Relaxed point defects in Be2N6Mg3Mo2 (P-3m1)

Each is one defect in a periodic cell, named by the atoms that it adds and removes. Nearby atoms may have rearranged, and its site needn't be the most stable one. Unless it was free, the lattice is the bulk crystal's, which may come from another functional.

One N vacancy (Be18Mg27Mo18N53, charge -3), loosely relaxed in r2SCAN:
116
Lattice="8.7523 0 0 4.3761 7.5797 0 0 0 15.586" pbc="T T T"
Be 1.461 0.846 0.69
Be 4.374 0.841 0.679
Be 7.3 0.841 0.678
Be 2.914 3.369 0.679
Be 5.837 3.371 0.67
Be 8.76 3.369 0.679
Be 4.378 5.903 0.678
Be 7.296 5.904 0.679
Be 10.213 5.897 0.668
N 2.91 1.679 1.13
N 5.832 1.682 1.114
N 8.752 1.679 1.131
N 4.373 4.207 1.115
N 7.289 4.207 1.116
N 10.207 4.208 1.117
N 5.831 6.737 1.13
N 8.749 6.734 1.117
N 11.665 6.734 1.118
Mg 2.916 0.004 2.64
Mg 1.459 2.523 2.641
Mg 4.371 2.523 2.578
Mg 7.295 2.525 2.578
Mg 5.833 5.054 2.579
Mg 8.753 5.053 2.571
Mg 11.666 5.052 2.571
Mg 10.208 7.578 2.57
Mg 13.126 7.578 2.632
N 4.403 0.847 3.838
N 7.273 0.845 3.838
N 2.934 3.389 3.838
N 4.367 5.876 3.842
N 7.302 5.873 3.849
N 5.834 3.368 3.868
N 8.736 3.388 3.85
N 10.211 5.897 3.856
Mo 2.94 1.692 5.136
Mo 8.728 1.681 5.128
Mo 5.824 6.713 5.13
Mo 5.834 1.67 5.17
Mo 4.365 4.209 5.17
Mo 7.289 4.207 5.172
Mo 10.215 4.199 5.158
Mo 8.744 6.746 5.161
Mo 11.673 6.743 5.158
N 1.462 0.845 6.406
N 10.214 5.898 6.449
N 4.402 0.82 6.473
N 7.275 0.823 6.469
N 2.908 3.402 6.473
N 5.834 3.368 6.465
N 8.767 3.401 6.463
N 4.348 5.888 6.465
N 7.327 5.891 6.463
Mg 0.004 0.001 7.727
Mg 2.916 0.001 7.726
Mg 1.458 2.524 7.726
Mg 4.367 2.521 7.743
Mg 7.302 2.523 7.74
Mg 5.835 5.062 7.74
Mg 8.759 5.056 7.758
Mg 11.664 5.056 7.763
Mg 10.212 7.573 7.764
N 2.912 1.68 9.126
N 5.835 1.683 9.133
N 8.752 1.68 9.125
N 4.375 4.21 9.133
N 7.291 4.208 9.133
N 10.209 4.21 9.137
N 5.833 6.739 9.126
N 8.752 6.734 9.138
N 11.667 6.735 9.137
Mo 1.459 0.845 10.411
Mo 4.376 0.844 10.413
Mo 7.298 0.842 10.414
Mo 2.918 3.368 10.414
Mo 5.834 3.37 10.415
Mo 8.755 3.366 10.412
Mo 4.379 5.899 10.413
Mo 7.293 5.897 10.413
Mo 10.213 5.894 10.421
N 2.915 1.683 11.715
N 5.834 1.682 11.715
N 8.751 1.683 11.715
N 4.374 4.211 11.715
N 7.293 4.21 11.714
N 10.209 4.207 11.717
N 5.834 6.738 11.713
N 8.749 6.737 11.716
N 11.669 6.737 11.717
Mg 0.003 0.002 13.041
Mg 2.919 0.003 13.041
Mg 5.837 0.003 13.042
Mg 1.461 2.527 13.041
Mg 4.379 2.529 13.042
Mg 7.295 2.529 13.042
Mg 2.92 5.054 13.042
Mg 5.837 5.055 13.042
Mg 8.754 5.055 13.042
N 1.462 0.846 14.45
N 4.378 0.847 14.448
N 7.3 0.846 14.449
N 2.921 3.37 14.448
N 5.839 3.373 14.444
N 8.757 3.37 14.449
N 4.381 5.9 14.448
N 7.296 5.901 14.448
N 10.215 5.899 14.444
Be 2.913 1.681 14.937
Be 5.833 1.682 14.936
Be 8.753 1.681 14.936
Be 4.373 4.209 14.936
Be 7.292 4.21 14.936
Be 10.209 4.208 14.934
Be 5.833 6.739 14.937
Be 8.749 6.736 14.934
Be 11.669 6.736 14.933

One N vacancy (Be18Mg27Mo18N53, charge +1), relaxed in r2SCAN:
116
Lattice="8.7523 0 0 4.3761 7.5797 0 0 0 15.586" pbc="T T T"
Be 1.459 0.842 0.648
Be 4.377 0.841 0.65
Be 7.295 0.84 0.65
Be 2.918 3.369 0.65
Be 5.835 3.368 0.647
Be 8.754 3.368 0.65
Be 4.376 5.897 0.65
Be 7.294 5.896 0.65
Be 10.212 5.895 0.649
N 2.912 1.679 1.132
N 5.83 1.678 1.132
N 8.747 1.679 1.132
N 4.371 4.205 1.132
N 7.288 4.205 1.132
N 10.206 4.205 1.133
N 5.83 6.732 1.132
N 8.747 6.732 1.132
N 11.664 6.732 1.132
Mg 2.909 0 2.52
Mg 1.456 2.516 2.519
Mg 4.373 2.522 2.517
Mg 7.286 2.521 2.514
Mg 5.828 5.046 2.514
Mg 8.749 5.049 2.515
Mg 11.665 5.05 2.519
Mg 4.377 7.578 2.522
Mg 10.208 7.574 2.52
N 1.459 0.842 3.896
N 4.37 0.845 3.876
N 7.301 0.842 3.872
N 2.919 3.36 3.876
N 5.833 3.367 3.88
N 8.747 3.363 3.873
N 4.38 5.899 3.872
N 7.287 5.893 3.873
N 10.209 5.892 3.888
Mo 2.917 1.686 5.161
Mo 5.837 1.686 5.169
Mo 8.742 1.705 5.154
Mo 4.379 4.209 5.168
Mo 7.288 4.206 5.167
Mo 10.215 4.198 5.165
Mo 5.845 6.713 5.154
Mo 8.744 6.746 5.165
Mo 11.68 6.743 5.165
N 8.769 3.351 6.446
N 7.284 5.919 6.446
N 4.359 0.842 6.451
N 7.319 0.848 6.451
N 2.909 3.354 6.451
N 5.84 3.373 6.456
N 4.394 5.915 6.45
N 10.214 5.897 6.45
Mg 5.837 0 7.792
Mg 4.379 2.527 7.799
Mg 7.293 2.526 7.801
Mg 10.216 2.586 7.838
Mg 2.918 5.055 7.793
Mg 5.834 5.052 7.802
Mg 8.757 5.056 7.796
Mg 7.347 7.554 7.836
Mg 13.079 7.551 7.831
N 2.907 1.677 9.114
N 5.833 1.68 9.126
N 8.761 1.676 9.114
N 4.372 4.209 9.126
N 7.294 4.21 9.125
N 10.21 4.22 9.134
N 5.833 6.747 9.114
N 8.76 6.731 9.133
N 11.659 6.73 9.133
Mo 1.458 0.841 10.418
Mo 4.379 0.843 10.417
Mo 7.295 0.842 10.417
Mo 2.919 3.369 10.417
Mo 5.835 3.369 10.415
Mo 8.753 3.371 10.417
Mo 4.378 5.896 10.417
Mo 7.296 5.894 10.417
Mo 10.211 5.896 10.422
N 2.916 1.682 11.702
N 5.834 1.683 11.703
N 8.751 1.683 11.702
N 4.376 4.209 11.703
N 7.292 4.208 11.703
N 10.21 4.209 11.706
N 5.834 6.736 11.703
N 8.75 6.736 11.706
N 11.669 6.736 11.706
Mg 0.002 0.001 13.052
Mg 2.919 0.001 13.052
Mg 5.837 0.001 13.053
Mg 1.461 2.527 13.052
Mg 4.378 2.527 13.052
Mg 7.295 2.527 13.052
Mg 2.919 5.054 13.053
Mg 5.837 5.054 13.052
Mg 8.754 5.054 13.053
N 1.462 0.844 14.45
N 4.379 0.844 14.451
N 7.296 0.844 14.451
N 2.92 3.37 14.451
N 5.838 3.37 14.451
N 8.755 3.37 14.451
N 4.379 5.897 14.451
N 7.296 5.897 14.451
N 10.214 5.897 14.451
Be 2.914 1.681 14.924
Be 5.832 1.68 14.925
Be 8.749 1.681 14.924
Be 4.372 4.208 14.925
Be 7.291 4.207 14.925
Be 10.208 4.207 14.925
Be 5.832 6.734 14.924
Be 8.749 6.734 14.924
Be 11.666 6.734 14.925

One N vacancy (Be18Mg27Mo18N53, charge -1, atomic moments summing to 1.8 μB), loosely relaxed in r2SCAN:
116
Lattice="8.7523 0 0 4.3761 7.5797 0 0 0 15.586" pbc="T T T"
Be 1.46 0.843 0.668
Be 4.377 0.842 0.665
Be 7.296 0.842 0.665
Be 2.917 3.369 0.665
Be 5.836 3.369 0.665
Be 8.755 3.369 0.665
Be 4.377 5.897 0.665
Be 7.295 5.897 0.665
Be 10.212 5.896 0.657
N 2.912 1.679 1.128
N 5.83 1.679 1.124
N 8.748 1.679 1.128
N 4.371 4.206 1.124
N 7.289 4.206 1.124
N 10.206 4.207 1.12
N 5.83 6.733 1.128
N 8.748 6.732 1.12
N 11.664 6.732 1.12
Mg 8.754 5.052 2.546
Mg 11.662 5.053 2.547
Mg 10.208 7.571 2.546
Mg 1.456 2.52 2.568
Mg 4.369 2.521 2.558
Mg 7.295 2.52 2.557
Mg 5.831 5.054 2.557
Mg 4.377 7.578 2.568
Mg 7.289 7.578 2.567
N 1.462 0.842 3.9
N 4.39 0.824 3.859
N 7.281 0.823 3.859
N 2.909 3.389 3.859
N 5.835 3.368 3.862
N 8.761 3.389 3.86
N 4.353 5.892 3.859
N 7.316 5.892 3.86
N 10.211 5.895 3.876
Mo 2.936 1.694 5.167
Mo 5.838 1.68 5.156
Mo 8.729 1.696 5.163
Mo 4.376 4.211 5.157
Mo 7.29 4.21 5.155
Mo 10.211 4.209 5.167
Mo 5.834 6.706 5.164
Mo 8.749 6.738 5.167
Mo 11.674 6.739 5.169
N 4.389 0.844 6.466
N 7.289 0.845 6.466
N 2.924 3.378 6.465
N 5.838 3.37 6.452
N 8.748 3.375 6.458
N 4.376 5.889 6.465
N 7.297 5.889 6.459
N 10.212 5.896 6.46
Mg 5.836 0.001 7.77
Mg 4.376 2.526 7.767
Mg 7.295 2.526 7.768
Mg 10.213 2.561 7.755
Mg 2.919 5.052 7.771
Mg 5.835 5.054 7.769
Mg 8.752 5.052 7.771
Mg 7.325 7.564 7.753
Mg 13.101 7.563 7.752
N 2.907 1.676 9.114
N 5.833 1.683 9.131
N 8.758 1.674 9.115
N 4.374 4.207 9.133
N 7.291 4.207 9.133
N 10.208 4.213 9.135
N 5.832 6.748 9.116
N 8.753 6.734 9.134
N 11.667 6.735 9.131
Mo 1.461 0.847 10.411
Mo 4.379 0.843 10.413
Mo 7.292 0.84 10.413
Mo 2.915 3.366 10.413
Mo 5.835 3.365 10.415
Mo 8.755 3.363 10.412
Mo 4.377 5.896 10.412
Mo 7.291 5.896 10.412
Mo 10.216 5.899 10.416
N 2.917 1.681 11.706
N 5.834 1.682 11.71
N 8.75 1.68 11.706
N 4.374 4.209 11.708
N 7.292 4.208 11.707
N 10.209 4.209 11.708
N 5.833 6.738 11.705
N 8.749 6.735 11.708
N 11.671 6.736 11.71
Mg 2.919 0.001 13.05
Mg 5.837 0.001 13.05
Mg 1.46 2.526 13.049
Mg 2.92 5.053 13.05
Mg 5.837 5.055 13.049
Mg 8.753 5.054 13.049
Mg 0.003 0.001 13.05
Mg 4.378 2.527 13.051
Mg 7.296 2.527 13.051
N 1.462 0.844 14.449
N 4.379 0.845 14.447
N 7.298 0.845 14.447
N 2.921 3.37 14.447
N 5.838 3.371 14.447
N 8.755 3.37 14.447
N 4.38 5.898 14.447
N 7.296 5.898 14.447
N 10.214 5.897 14.443
Be 2.914 1.681 14.932
Be 5.832 1.681 14.932
Be 8.75 1.681 14.932
Be 4.374 4.207 14.932
Be 7.29 4.207 14.932
Be 10.208 4.207 14.93
Be 5.832 6.735 14.932
Be 8.749 6.735 14.93
Be 11.668 6.735 14.93

One N vacancy (Be18Mg27Mo18N53, charge -2, atomic moments summing to 0.9 μB), loosely relaxed in r2SCAN:
116
Lattice="8.7523 0 0 4.3761 7.5797 0 0 0 15.586" pbc="T T T"
Be 1.462 0.844 0.676
Be 4.377 0.843 0.672
Be 7.297 0.843 0.671
Be 2.918 3.369 0.672
Be 5.837 3.37 0.674
Be 8.757 3.37 0.672
Be 4.379 5.898 0.671
Be 7.297 5.898 0.671
Be 10.212 5.896 0.66
N 2.913 1.679 1.126
N 5.832 1.68 1.119
N 8.75 1.68 1.125
N 4.373 4.207 1.119
N 7.29 4.207 1.119
N 10.207 4.208 1.114
N 5.831 6.734 1.125
N 8.75 6.733 1.114
N 11.665 6.733 1.114
Mg 0.004 0.001 2.587
Mg 1.456 2.52 2.592
Mg 4.369 2.522 2.578
Mg 7.301 2.523 2.578
Mg 5.835 5.06 2.578
Mg 8.755 5.053 2.563
Mg 11.663 5.056 2.558
Mg 7.289 7.578 2.591
Mg 10.211 7.57 2.557
N 4.403 0.821 3.845
N 2.91 3.401 3.847
N 1.461 0.841 3.907
N 7.28 0.823 3.85
N 5.841 3.373 3.856
N 8.766 3.393 3.854
N 4.353 5.894 3.852
N 7.32 5.895 3.853
N 10.208 5.893 3.868
Mo 2.949 1.692 5.163
Mo 5.834 1.673 5.151
Mo 8.724 1.664 5.189
Mo 4.367 4.212 5.15
Mo 7.297 4.211 5.15
Mo 10.216 4.195 5.163
Mo 5.811 6.719 5.191
Mo 8.745 6.749 5.163
Mo 11.657 6.734 5.165
N 5.84 3.372 6.446
N 4.403 0.848 6.472
N 7.277 0.836 6.476
N 2.937 3.384 6.468
N 8.742 3.372 6.464
N 4.364 5.885 6.473
N 7.293 5.885 6.467
N 10.204 5.89 6.46
Mg 2.934 0.004 7.712
Mg 1.469 2.534 7.709
Mg 13.106 7.568 7.727
Mg 4.376 2.525 7.751
Mg 7.295 2.523 7.753
Mg 2.915 5.05 7.757
Mg 8.749 5.05 7.756
Mg 5.833 5.056 7.753
Mg 10.209 7.577 7.758
N 2.907 1.677 9.12
N 5.835 1.683 9.136
N 8.759 1.679 9.119
N 4.376 4.208 9.135
N 7.288 4.207 9.133
N 10.209 4.205 9.13
N 5.834 6.745 9.119
N 8.751 6.736 9.132
N 11.663 6.732 9.132
Mo 1.455 0.84 10.409
Mo 4.376 0.842 10.411
Mo 7.3 0.838 10.414
Mo 2.915 3.369 10.411
Mo 5.835 3.368 10.416
Mo 8.755 3.371 10.41
Mo 4.373 5.9 10.413
Mo 7.298 5.896 10.41
Mo 10.209 5.89 10.413
N 2.914 1.681 11.707
N 5.834 1.681 11.711
N 8.752 1.684 11.708
N 4.374 4.209 11.711
N 7.292 4.208 11.711
N 10.209 4.207 11.712
N 5.835 6.736 11.707
N 8.751 6.736 11.71
N 11.665 6.734 11.712
Mg 0.003 0.001 13.047
Mg 2.919 0.002 13.048
Mg 5.837 0.002 13.049
Mg 1.461 2.526 13.048
Mg 4.378 2.527 13.049
Mg 7.296 2.527 13.049
Mg 2.92 5.053 13.048
Mg 5.837 5.054 13.049
Mg 8.753 5.054 13.047
N 1.463 0.845 14.448
N 4.379 0.846 14.445
N 7.299 0.845 14.445
N 2.922 3.37 14.445
N 5.839 3.372 14.445
N 8.756 3.37 14.445
N 4.381 5.899 14.445
N 7.296 5.899 14.445
N 10.215 5.898 14.44
Be 2.915 1.681 14.935
Be 5.833 1.682 14.935
Be 8.751 1.681 14.935
Be 4.375 4.208 14.935
Be 7.291 4.208 14.935
Be 10.209 4.207 14.932
Be 5.833 6.736 14.935
Be 8.749 6.736 14.932
Be 11.669 6.735 14.932

One Mo vacancy (Be18Mg27Mo17N54, charge -4), loosely relaxed in r2SCAN:
116
Lattice="8.7523 0 0 4.3761 7.5797 0 0 0 15.586" pbc="T T T"
Be 1.457 0.847 0.709
Be 7.3 0.847 0.711
Be 4.379 0.851 0.669
Be 2.909 3.364 0.699
Be 5.849 3.363 0.699
Be 8.755 3.366 0.709
Be 4.378 5.911 0.699
Be 7.289 5.894 0.668
Be 10.22 5.894 0.669
N 2.918 1.679 1.107
N 5.827 1.679 1.107
N 8.749 1.681 1.136
N 4.372 4.207 1.121
N 7.288 4.212 1.107
N 10.208 4.212 1.107
N 5.834 6.73 1.107
N 8.749 6.734 1.104
N 11.662 6.731 1.107
Mg 4.374 2.52 2.595
Mg 5.839 5.055 2.597
Mg 8.752 5.07 2.568
Mg 11.663 5.054 2.595
Mg 7.308 7.57 2.57
Mg 10.197 7.571 2.573
Mg 8.753 0.056 2.723
Mg 7.344 2.499 2.722
Mg 10.162 2.497 2.72
N 1.564 0.779 3.846
N 7.196 0.785 3.838
N 8.753 3.493 3.848
N 4.378 0.837 3.858
N 2.914 3.368 3.854
N 5.839 3.365 3.856
N 4.374 5.9 3.858
N 7.301 5.9 3.859
N 10.206 5.9 3.855
Mo 2.885 1.645 5.161
Mo 5.858 1.651 5.157
Mo 4.376 4.206 5.157
Mo 7.326 4.211 5.155
Mo 10.163 4.207 5.162
Mo 8.748 6.733 5.16
Mo 5.851 6.759 5.158
Mo 11.647 6.767 5.159
N 1.562 0.78 6.468
N 4.379 0.839 6.452
N 7.199 0.788 6.473
N 2.916 3.369 6.457
N 5.841 3.367 6.453
N 8.75 3.493 6.466
N 4.375 5.899 6.451
N 7.299 5.898 6.453
N 10.207 5.901 6.456
Mg 8.753 0.054 7.601
Mg 7.342 2.501 7.603
Mg 10.164 2.5 7.604
Mg 4.376 2.525 7.724
Mg 5.837 5.055 7.723
Mg 11.666 5.054 7.726
Mg 7.308 7.573 7.749
Mg 10.201 7.575 7.744
Mg 8.754 5.069 7.751
N 2.919 1.688 9.134
N 5.83 1.686 9.134
N 8.752 1.683 9.113
N 4.376 4.209 9.129
N 7.285 4.212 9.136
N 10.214 4.208 9.136
N 5.831 6.73 9.137
N 8.755 6.739 9.134
N 11.669 6.733 9.134
Mo 1.461 0.842 10.401
Mo 4.376 0.848 10.418
Mo 7.294 0.843 10.401
Mo 2.918 3.371 10.409
Mo 5.839 3.366 10.407
Mo 8.749 3.369 10.399
Mo 4.372 5.899 10.407
Mo 7.297 5.898 10.417
Mo 10.215 5.891 10.417
N 2.914 1.685 11.714
N 5.836 1.684 11.714
N 8.751 1.683 11.702
N 4.377 4.21 11.712
N 7.292 4.208 11.714
N 10.208 4.205 11.714
N 5.831 6.736 11.713
N 8.753 6.738 11.718
N 11.669 6.739 11.714
Mg 0.002 0.004 13.047
Mg 2.918 0.003 13.047
Mg 5.84 0.004 13.048
Mg 1.459 2.527 13.048
Mg 7.298 2.527 13.048
Mg 8.754 5.053 13.047
Mg 4.379 2.53 13.052
Mg 2.921 5.054 13.05
Mg 5.836 5.054 13.052
N 1.459 0.847 14.441
N 4.38 0.845 14.435
N 7.301 0.848 14.442
N 2.921 3.372 14.439
N 5.839 3.372 14.439
N 8.756 3.368 14.441
N 4.38 5.899 14.439
N 7.298 5.899 14.435
N 10.215 5.899 14.434
Be 2.91 1.684 14.942
Be 5.839 1.684 14.942
Be 8.75 1.682 14.949
Be 4.374 4.209 14.95
Be 7.293 4.203 14.942
Be 10.207 4.203 14.942
Be 5.828 6.739 14.942
Be 8.75 6.736 14.932
Be 11.672 6.74 14.942

One Mo vacancy (Be18Mg27Mo17N54, charge -3, atomic moments summing to 0.9 μB), loosely relaxed in r2SCAN:
116
Lattice="8.7523 0 0 4.3761 7.5797 0 0 0 15.586" pbc="T T T"
Be 1.456 0.846 0.701
Be 7.299 0.846 0.701
Be 4.378 0.852 0.663
Be 2.908 3.365 0.693
Be 5.849 3.364 0.693
Be 8.754 3.365 0.701
Be 4.378 5.911 0.692
Be 7.288 5.893 0.664
Be 10.219 5.893 0.663
N 2.916 1.68 1.116
N 5.827 1.68 1.113
N 8.748 1.68 1.141
N 4.372 4.208 1.128
N 7.289 4.211 1.115
N 10.207 4.21 1.116
N 5.834 6.731 1.114
N 8.748 6.734 1.112
N 11.663 6.73 1.112
Mg 4.376 2.523 2.579
Mg 5.837 5.054 2.586
Mg 8.751 5.067 2.555
Mg 11.665 5.054 2.579
Mg 7.305 7.572 2.555
Mg 10.194 7.569 2.553
Mg 8.749 0.05 2.69
Mg 7.336 2.496 2.689
Mg 10.165 2.499 2.693
N 1.557 0.774 3.85
N 7.186 0.776 3.835
N 4.378 0.843 3.87
N 2.92 3.369 3.861
N 5.848 3.359 3.867
N 8.744 3.487 3.854
N 4.372 5.911 3.868
N 7.303 5.904 3.869
N 10.21 5.9 3.866
Mo 5.857 1.639 5.159
Mo 2.891 1.656 5.16
Mo 4.379 4.209 5.158
Mo 7.354 4.219 5.16
Mo 10.172 4.202 5.159
Mo 8.755 6.737 5.16
Mo 5.864 6.783 5.159
Mo 11.64 6.777 5.159
N 4.379 0.844 6.443
N 5.849 3.359 6.446
N 4.373 5.911 6.445
N 7.303 5.905 6.444
N 10.212 5.899 6.448
N 1.558 0.774 6.466
N 7.188 0.778 6.48
N 2.92 3.37 6.453
N 8.745 3.487 6.462
Mg 8.75 0.05 7.634
Mg 7.337 2.498 7.635
Mg 10.167 2.5 7.631
Mg 4.379 2.527 7.741
Mg 5.837 5.055 7.733
Mg 11.669 5.055 7.741
Mg 8.752 5.067 7.764
Mg 7.305 7.575 7.765
Mg 10.198 7.573 7.765
N 2.916 1.689 9.13
N 5.832 1.685 9.133
N 8.752 1.682 9.111
N 4.377 4.21 9.124
N 7.286 4.21 9.133
N 10.212 4.206 9.13
N 5.83 6.73 9.134
N 8.752 6.738 9.132
N 11.669 6.732 9.133
Mo 1.459 0.843 10.402
Mo 4.373 0.849 10.416
Mo 7.299 0.844 10.403
Mo 2.918 3.372 10.408
Mo 5.837 3.366 10.408
Mo 8.75 3.368 10.4
Mo 4.372 5.898 10.408
Mo 7.294 5.896 10.415
Mo 10.215 5.889 10.415
N 2.913 1.686 11.711
N 5.836 1.683 11.711
N 8.752 1.684 11.703
N 4.376 4.21 11.71
N 7.292 4.208 11.711
N 10.208 4.205 11.711
N 5.831 6.737 11.71
N 8.752 6.737 11.714
N 11.668 6.738 11.712
Mg 0.002 0.003 13.047
Mg 2.917 0.003 13.047
Mg 5.839 0.003 13.049
Mg 1.459 2.527 13.049
Mg 7.297 2.528 13.048
Mg 8.754 5.053 13.048
Mg 4.378 2.53 13.052
Mg 2.921 5.054 13.051
Mg 5.836 5.054 13.052
N 1.459 0.847 14.445
N 4.379 0.845 14.439
N 7.3 0.847 14.445
N 2.921 3.372 14.444
N 5.839 3.372 14.443
N 8.756 3.368 14.445
N 4.38 5.899 14.443
N 7.298 5.899 14.439
N 10.214 5.899 14.439
Be 2.909 1.684 14.94
Be 5.838 1.684 14.939
Be 8.75 1.682 14.944
Be 4.374 4.209 14.948
Be 7.293 4.203 14.94
Be 10.207 4.202 14.94
Be 5.828 6.739 14.94
Be 8.75 6.735 14.931
Be 11.671 6.739 14.939

One interstitial N atom (Be18Mg27Mo18N55, charge +1), loosely relaxed in r2SCAN:
118
Lattice="8.7523 0 0 4.3761 7.5797 0 0 0 15.586" pbc="T T T"
Be 1.463 0.837 0.634
Be 4.38 0.835 0.631
Be 7.297 0.838 0.633
Be 2.918 3.363 0.631
Be 5.843 3.361 0.625
Be 8.755 3.363 0.632
Be 4.378 5.893 0.631
Be 7.299 5.892 0.631
Be 10.21 5.893 0.628
N 2.916 1.673 1.117
N 5.836 1.673 1.112
N 8.751 1.674 1.12
N 4.375 4.2 1.108
N 7.294 4.198 1.112
N 10.207 4.201 1.115
N 5.834 6.727 1.117
N 8.751 6.727 1.113
N 11.666 6.729 1.115
Mg 1.461 2.51 2.499
Mg 4.393 2.52 2.474
Mg 7.301 2.513 2.499
Mg 2.914 5.047 2.481
Mg 5.842 5.026 2.474
Mg 8.759 5.04 2.492
Mg 4.385 7.572 2.5
Mg 7.303 7.565 2.495
Mg 10.221 7.566 2.491
N 4.422 0.827 3.83
N 5.862 3.348 3.838
N 2.921 3.386 3.815
N 4.362 5.875 3.82
N 7.324 5.859 3.828
N 1.485 0.828 3.881
N 7.32 0.824 3.868
N 8.775 3.355 3.864
N 10.21 5.891 3.861
Mo 3.019 1.734 5.069
Mo 5.85 1.671 5.137
Mo 4.383 4.196 5.109
Mo 7.311 4.19 5.136
Mo 10.219 4.217 5.141
Mo 5.841 6.608 5.074
Mo 8.753 6.735 5.141
Mo 11.661 6.715 5.14
Mo 8.736 1.689 5.176
N 7.255 0.846 6.443
N 4.384 0.851 6.416
N 2.983 3.431 6.389
N 5.845 3.361 6.421
N 8.729 3.389 6.444
N 4.349 5.798 6.386
N 7.294 5.873 6.413
N 10.208 5.892 6.436
N 1.079 0.303 6.514
N 1.729 1.418 6.505
Mg 5.794 0.007 7.791
Mg 4.363 2.533 7.78
Mg 7.271 2.532 7.797
Mg 5.817 5.049 7.781
Mg 8.725 5.074 7.795
Mg 11.66 5.051 7.787
Mg 7.299 7.571 7.837
Mg 12.969 7.527 7.95
Mg 10.176 2.674 7.952
N 2.906 1.692 9.139
N 5.813 1.686 9.129
N 8.726 1.69 9.136
N 4.356 4.212 9.13
N 7.274 4.215 9.131
N 5.814 6.727 9.138
N 8.732 6.741 9.131
N 10.19 4.259 9.156
N 11.606 6.716 9.153
Mo 1.442 0.844 10.426
Mo 7.268 0.849 10.434
Mo 4.359 0.851 10.425
Mo 2.908 3.378 10.432
Mo 5.817 3.371 10.418
Mo 8.727 3.379 10.433
Mo 4.356 5.893 10.432
Mo 7.276 5.899 10.425
Mo 10.184 5.904 10.439
N 2.901 1.688 11.712
N 5.816 1.688 11.711
N 8.734 1.687 11.712
N 4.363 4.211 11.712
N 7.272 4.213 11.71
N 10.193 4.214 11.719
N 5.817 6.737 11.711
N 8.731 6.743 11.715
N 11.649 6.739 11.719
Mg 2.909 0.002 13.05
Mg 5.827 0.001 13.053
Mg 8.745 0.001 13.051
Mg 4.37 2.527 13.052
Mg 7.287 2.527 13.051
Mg 10.204 2.528 13.052
Mg 5.828 5.054 13.052
Mg 8.745 5.055 13.052
Mg 11.662 5.054 13.054
N 1.459 0.841 14.444
N 4.377 0.841 14.442
N 7.295 0.841 14.443
N 2.918 3.367 14.443
N 5.837 3.367 14.441
N 8.753 3.367 14.443
N 4.377 5.895 14.443
N 7.294 5.894 14.442
N 10.211 5.895 14.443
Be 2.913 1.677 14.915
Be 5.832 1.675 14.914
Be 8.749 1.677 14.915
Be 4.372 4.204 14.916
Be 7.292 4.204 14.914
Be 10.206 4.204 14.915
Be 5.831 6.731 14.915
Be 8.747 6.731 14.913
Be 11.665 6.732 14.915

One interstitial N atom (Be18Mg27Mo18N55, charge -1), loosely relaxed in r2SCAN:
118
Lattice="8.7523 0 0 4.3761 7.5797 0 0 0 15.586" pbc="T T T"
Be 1.454 0.841 0.629
Be 4.376 0.844 0.627
Be 7.286 0.844 0.628
Be 2.918 3.369 0.627
Be 5.831 3.368 0.626
Be 8.743 3.369 0.627
Be 4.373 5.889 0.628
Be 7.288 5.889 0.627
Be 10.207 5.894 0.627
N 2.912 1.68 1.094
N 5.825 1.68 1.099
N 8.737 1.68 1.094
N 4.368 4.203 1.099
N 7.281 4.203 1.099
N 10.201 4.206 1.099
N 5.824 6.725 1.095
N 8.744 6.73 1.099
N 11.658 6.73 1.099
Mg 4.374 2.525 2.499
Mg 7.28 2.525 2.499
Mg 10.203 2.531 2.48
Mg 5.826 5.042 2.5
Mg 8.75 5.051 2.501
Mg 11.655 5.052 2.502
Mg 7.294 7.571 2.48
Mg 10.203 7.568 2.502
Mg 13.111 7.57 2.48
N 1.454 0.84 3.716
N 4.403 0.83 3.801
N 7.258 0.828 3.8
N 2.919 3.399 3.801
N 5.834 3.368 3.832
N 8.742 3.398 3.8
N 4.343 5.874 3.801
N 7.314 5.874 3.799
N 10.204 5.893 3.837
Mo 2.945 1.699 5.012
Mo 8.712 1.698 5.01
Mo 5.828 6.694 5.011
Mo 5.83 1.675 5.123
Mo 4.366 4.209 5.119
Mo 7.299 4.216 5.123
Mo 10.204 4.205 5.123
Mo 8.741 6.734 5.124
Mo 11.658 6.735 5.125
N 1.455 0.842 6.037
N 4.352 0.842 6.407
N 7.311 0.841 6.404
N 2.905 3.349 6.407
N 8.76 3.349 6.408
N 5.834 3.371 6.417
N 4.381 5.911 6.403
N 7.28 5.913 6.41
N 10.205 5.893 6.429
N 1.452 0.838 7.335
Mg 5.829 0.005 7.766
Mg 4.353 2.514 7.762
Mg 7.309 2.512 7.759
Mg 2.917 5.046 7.766
Mg 8.743 5.047 7.768
Mg 5.828 5.075 7.761
Mg 10.209 2.643 7.902
Mg 7.394 7.521 7.901
Mg 13.017 7.516 7.897
N 5.828 1.68 9.133
N 4.367 4.206 9.135
N 7.288 4.206 9.134
N 2.96 1.708 9.231
N 8.69 1.706 9.23
N 10.205 4.233 9.16
N 5.825 6.674 9.232
N 8.767 6.721 9.16
N 11.64 6.72 9.156
Mo 5.832 3.368 10.423
Mo 10.205 5.893 10.444
Mo 1.45 0.842 10.464
Mo 7.28 0.847 10.457
Mo 4.381 0.851 10.457
Mo 2.923 3.368 10.456
Mo 8.736 3.365 10.454
Mo 4.374 5.882 10.457
Mo 7.28 5.878 10.455
N 5.828 1.687 11.736
N 4.374 4.203 11.736
N 7.283 4.203 11.735
N 10.203 4.211 11.738
N 8.747 6.731 11.737
N 11.658 6.731 11.738
N 2.916 1.683 11.755
N 8.736 1.683 11.756
N 5.827 6.726 11.755
Mg 4.374 2.526 13.053
Mg 7.287 2.526 13.053
Mg 10.206 2.526 13.054
Mg 5.831 5.049 13.052
Mg 8.749 5.053 13.05
Mg 11.665 5.052 13.051
Mg 7.291 7.577 13.054
Mg 10.206 7.577 13.05
Mg 13.122 7.577 13.054
N 1.456 0.842 14.445
N 4.376 0.842 14.442
N 7.289 0.842 14.443
N 2.916 3.371 14.442
N 5.833 3.369 14.44
N 8.749 3.371 14.442
N 4.372 5.894 14.442
N 7.293 5.894 14.442
N 10.208 5.896 14.443
Be 2.91 1.68 14.916
Be 5.827 1.679 14.915
Be 8.742 1.68 14.917
Be 4.368 4.206 14.915
Be 7.285 4.206 14.915
Be 10.203 4.206 14.917
Be 5.826 6.731 14.917
Be 8.745 6.732 14.917
Be 11.661 6.732 14.917
